Relaxed surfaces of BiNiVO5 (P-1)

Miller indices refer to the conventional cell with roughly a = 5.3 Å, b = 6.7 Å, c = 6.9 Å, alpha = 111.3°, beta = 107.2°, gamma = 95.8°. A slab's termination, or an adsorbate's site, needn't be the most stable one. Unless it was free, the lattice is the bulk crystal's, which may come from another functional.

A (100) slab (12 Bi, 12 Ni, 60 O and 12 V atoms), relaxed in r2SCAN+U:
96
Lattice="6.7721 0 0 1.6882 12.912 0 0 0 28.4898" pbc="T T F"
O 0.958 2.232 7.317
O 5.188 8.688 7.317
Bi 1.588 0.097 7.485
Bi 5.818 6.553 7.485
O 5.835 4.264 7.988
O 3.293 10.72 7.988
O 3.943 6.214 8.169
O 8.173 12.67 8.169
V 7.194 3.291 8.522
V 4.652 9.747 8.522
Ni 3.876 4.282 8.609
Ni 8.106 10.738 8.609
O 3.822 2.303 8.826
O 1.28 8.759 8.826
O 1.795 4.297 8.987
O 6.025 10.753 8.987
O 2.027 0.344 9.593
O 6.258 6.8 9.593
O 6.757 2.443 9.894
O 4.215 8.899 9.894
Ni 6.663 0.438 10.119
V 3.38 1.38 10.12
Ni 4.121 6.894 10.119
V 7.61 7.836 10.12
O 4.021 4.844 10.516
O 1.479 11.3 10.516
O 4.683 0.375 10.635
O 2.141 6.831 10.635
Bi 2.057 4.572 11.261
Bi 6.288 11.028 11.261
O 2.826 2.393 11.4
O 7.056 8.849 11.4
O 0.375 0.497 12.146
O 4.605 6.953 12.146
Bi 5.347 4.769 12.34
Bi 2.805 11.226 12.34
O 5.271 2.522 12.924
O 2.729 8.978 12.924
O 3.401 4.526 13.113
O 7.631 10.982 13.113
V 6.628 1.553 13.405
Ni 3.273 2.455 13.42
V 4.086 8.009 13.405
Ni 7.504 8.911 13.42
O 3.166 0.443 13.721
O 7.396 6.899 13.721
O 1.197 2.594 13.833
O 5.427 9.05 13.833
O 5.658 4.988 14.656
O 3.116 11.444 14.656
O 6.23 0.683 14.769
O 3.689 7.139 14.769
Ni 3.581 5.127 15.07
V 6.999 6.029 15.084
Ni 7.811 11.583 15.07
V 4.457 12.485 15.084
O 3.453 3.056 15.377
O 7.684 9.512 15.377
O 1.584 5.06 15.566
O 5.814 11.516 15.565
Bi 1.508 2.812 16.15
Bi 5.738 9.268 16.15
O 2.25 0.629 16.344
O 6.48 7.085 16.344
O 4.029 5.189 17.09
O 8.259 11.645 17.09
Bi 4.797 3.01 17.228
Bi 2.255 9.466 17.228
O 4.714 0.751 17.855
O 2.172 7.207 17.855
O 2.834 2.738 17.974
O 7.064 9.194 17.974
Ni 2.734 0.688 18.37
V 3.475 6.202 18.37
Ni 6.964 7.144 18.37
V 7.705 12.658 18.37
O 6.87 5.139 18.596
O 4.328 11.595 18.596
O 0.597 0.781 18.897
O 4.827 7.238 18.897
O 5.06 3.285 19.503
O 2.518 9.741 19.503
O 3.033 5.279 19.664
O 7.263 11.735 19.664
Ni 2.979 3.3 19.881
Ni 7.209 9.756 19.881
V 6.432 4.29 19.968
V 3.891 10.746 19.968
O 2.912 1.368 20.32
O 7.142 7.824 20.32
O 1.02 3.318 20.502
O 5.25 9.774 20.502
Bi 1.037 1.029 21.005
Bi 5.267 7.485 21.005
O 5.897 5.35 21.173
O 3.355 11.805 21.173

A (10-2) slab (16 Bi, 16 Ni, 80 O and 16 V atoms), relaxed in r2SCAN+U:
128
Lattice="6.7721 0 0 0.4525 20.4295 0 0 0 27.0097" pbc="T T F"
O 3.634 6.552 7.404
O 0.474 16.767 7.404
O 4.319 9.215 7.832
O 1.159 19.43 7.832
O 5.143 0.601 8.212
O 1.983 10.815 8.212
Ni 0.338 0.842 8.43
O 2.379 1.389 8.407
O 0.143 2.939 8.375
Ni 3.951 11.057 8.429
O 5.991 11.603 8.407
O 3.755 13.154 8.375
V 3.993 7.708 8.492
V 0.833 17.923 8.491
Bi 2.052 3.552 8.82
Bi 5.664 13.766 8.82
Bi 5.614 4.741 9.025
Bi 2.454 14.955 9.025
V 3.823 0.706 9.211
V 0.664 10.92 9.211
O 0.803 5.422 9.328
O 4.416 15.637 9.328
O 5.429 7.026 9.364
O 2.269 17.24 9.363
Ni 0.637 7.425 9.507
Ni 4.249 17.64 9.506
O 2.601 7.854 9.629
O 6.213 18.069 9.629
O 0.215 9.358 9.887
O 3.827 19.573 9.887
O 0.495 0.585 10.455
O 4.195 1.768 10.464
O 4.108 10.8 10.455
O 1.035 11.983 10.464
O 1.465 3.203 10.898
O 5.077 13.418 10.898
O 5.722 4.648 11.19
O 2.563 14.863 11.189
Ni 0.976 5.124 11.463
O 3.028 5.578 11.486
O 0.765 7.149 11.514
Ni 4.588 15.339 11.462
O 6.64 15.793 11.486
O 4.377 17.364 11.513
V 0.917 1.688 11.62
V 4.53 11.903 11.62
Bi 2.732 7.911 11.836
Bi 6.344 18.126 11.836
Bi 6.205 8.923 11.974
Bi 3.045 19.138 11.974
V 4.37 4.862 12.324
V 1.21 15.077 12.324
O 2.244 0.991 12.502
Ni 4.337 1.443 12.456
O 1.371 9.608 12.472
O 5.856 11.206 12.501
Ni 1.177 11.658 12.456
O 4.984 19.823 12.472
O 6.345 1.919 12.67
O 3.186 12.134 12.67
O 3.865 3.375 12.971
O 0.705 13.589 12.971
O 1.023 4.825 13.471
O 4.812 5.911 13.539
O 4.636 15.04 13.471
O 1.652 16.126 13.539
O 1.971 7.361 14.039
O 5.583 17.576 14.039
O 6.262 8.817 14.34
O 3.103 19.031 14.34
O 4.464 1.128 14.538
O 3.592 9.745 14.508
O 1.304 11.343 14.538
O 7.204 19.959 14.508
Ni 1.499 9.293 14.554
Ni 5.111 19.508 14.554
V 1.466 5.874 14.686
V 5.078 16.089 14.686
Bi 6.402 1.813 15.036
Bi 3.243 12.028 15.036
Bi 3.104 2.824 15.174
Bi 6.716 13.039 15.174
V 4.918 9.048 15.39
V 1.758 19.263 15.39
O 5.071 3.587 15.496
O 2.808 5.158 15.524
Ni 4.86 5.612 15.547
O 1.911 13.802 15.496
O 6.42 15.373 15.524
Ni 1.7 15.827 15.547
O 6.885 6.088 15.82
O 3.725 16.303 15.82
O 4.371 7.533 16.112
O 1.211 17.748 16.111
O 1.641 8.968 16.546
O 5.253 19.183 16.546
O 5.34 10.151 16.555
O 2.181 20.366 16.555
O 5.621 1.378 17.123
O 2.461 11.592 17.123
O 3.235 2.882 17.381
O 6.847 13.096 17.381
Ni 5.198 3.31 17.503
Ni 2.039 13.525 17.503
O 0.407 3.71 17.646
O 4.019 13.925 17.646
O 5.032 5.314 17.681
O 1.872 15.528 17.681
V 2.012 10.03 17.799
V 5.624 20.245 17.799
Bi 0.222 5.995 17.985
Bi 3.834 16.21 17.984
Bi 3.784 7.184 18.19
Bi 0.624 17.399 18.19
V 1.843 3.027 18.518
V 5.455 13.242 18.518
O 5.693 7.797 18.634
O 3.457 9.347 18.603
Ni 5.497 9.894 18.58
O 2.533 18.012 18.634
O 7.069 19.562 18.603
Ni 2.337 20.108 18.58
O 0.693 10.135 18.798
O 4.305 20.35 18.798
O 1.516 1.52 19.177
O 5.129 11.736 19.177
O 2.202 4.184 19.606
O 5.814 14.399 19.605

A (10-1) slab (8 Bi, 8 Ni, 40 O and 8 V atoms), relaxed in r2SCAN+U:
64
Lattice="6.7721 0 0 -3.0771 6.7731 0 0 0 33.2094" pbc="T T F"
O -1.613 6.148 7.42
O 4.347 0.007 7.93
Ni 3.317 6.402 7.927
O 0.23 4.185 8.253
V -0.212 5.827 8.335
O -0.305 1.428 8.61
Bi 4.576 1.747 9.418
O 3.131 5.074 9.358
Bi 1.004 2.772 9.727
O -0.543 6.221 9.936
O -0.87 3.138 10.629
V 2.732 5.546 10.922
O 5.286 0.457 10.987
O 1.413 4.564 11.397
Ni -0.673 4.984 11.546
O 1.039 1.648 11.926
O 4.085 5.285 11.947
Ni 5.831 1.957 12.348
O 3.739 2.35 12.541
O -0.215 6.459 12.896
V 2.365 1.343 12.974
O -0.785 3.778 13.259
O 5.727 0.743 13.979
Bi 4.047 4.158 14.013
O 1.96 1.738 14.546
Bi 0.556 5.063 14.548
O -1.383 5.463 15.291
V 5.322 1.13 15.548
O 4.825 2.781 15.658
O 3.962 0.125 15.989
Ni 1.887 0.527 16.192
O -0.108 0.813 16.593
O 0.509 3.978 16.617
Ni -1.486 4.265 17.018
O 3.211 4.666 17.221
O 2.349 2.01 17.551
V 1.852 3.661 17.662
O -1.293 6.101 17.919
O 5.213 3.054 18.663
Bi 3.54 6.501 18.661
Bi 3.126 0.634 19.197
O 1.446 4.048 19.23
O 1.186 1.013 19.951
V 4.809 3.448 20.235
O 4.311 5.106 20.313
O 3.434 2.441 20.668
Ni 1.343 2.835 20.861
O -0.637 3.143 21.284
O 0.011 6.28 21.263
Ni -2.003 6.581 21.663
O 5.76 0.228 21.813
O 1.887 4.334 22.222
V 1.365 6.018 22.287
O 1.271 1.653 22.581
O -2.133 5.343 23.274
Bi -0.603 2.02 23.482
Bi 2.598 3.044 23.791
O 0.966 6.49 23.851
O 0.706 3.363 24.599
V -2.464 5.737 24.874
O 0.172 0.606 24.957
O 2.827 4.784 25.279
Ni 0.779 5.162 25.283
O -1.063 5.416 25.79

A (01-1) slab (8 Bi, 8 Ni, 40 O and 8 V atoms), relaxed in r2SCAN+U:
64
Lattice="7.7154 0 0 3.5482 9.8539 0 0 0 26.7394" pbc="T T F"
O 4.648 3.526 7.441
O 6.422 8.453 7.441
O 3.308 0.864 8.906
V 4.986 4.09 8.893
O 5.082 5.791 8.906
V 6.76 9.017 8.893
Bi 6.348 0.228 9.317
Bi 8.122 5.155 9.317
O 6.632 3.509 9.419
O 8.406 8.436 9.419
Ni 2.338 2.154 10.001
Ni 4.113 7.081 10.001
O 3.751 3.564 10.07
O 5.525 8.491 10.07
O 0.575 1.163 10.245
O 2.349 6.09 10.245
O 8.881 3.728 10.732
O 10.655 8.656 10.732
O 5.649 1.259 11.055
O 7.423 6.186 11.055
Ni 7.206 2.655 11.21
Ni 8.98 7.582 11.21
O 2.899 1.396 11.811
Bi 2.881 4.715 11.75
O 4.673 6.323 11.811
Bi 4.655 9.642 11.751
V 4.453 0.751 12.262
O 6.089 4.025 12.256
V 6.227 5.678 12.261
O 7.863 8.952 12.256
O 7.857 1.731 12.917
O 9.631 6.658 12.917
O 4.876 1.293 13.822
O 6.65 6.22 13.822
V 8.28 2.273 14.478
O 8.418 3.926 14.483
V 10.054 7.2 14.478
O 10.192 8.853 14.483
O 2.118 1.627 14.928
O 3.892 6.554 14.928
Bi 3.91 3.235 14.989
Bi 5.684 8.162 14.989
Ni 5.527 0.369 15.529
Ni 7.301 5.296 15.529
O 7.084 1.765 15.684
O 8.858 6.692 15.684
O 5.625 4.222 16.007
O 7.4 9.149 16.007
O 4.442 1.86 16.494
O 6.216 6.787 16.494
Ni 2.679 0.87 16.738
O 3.041 4.386 16.67
Ni 4.453 5.796 16.738
O 4.815 9.313 16.67
O 7.874 4.441 17.321
O 9.649 9.368 17.321
Bi 6.385 2.795 17.423
Bi 8.159 7.722 17.423
O 1.709 2.16 17.833
V 1.805 3.861 17.847
O 3.483 7.087 17.833
V 3.579 8.788 17.847
O 2.144 4.424 19.299
O 3.918 9.351 19.299
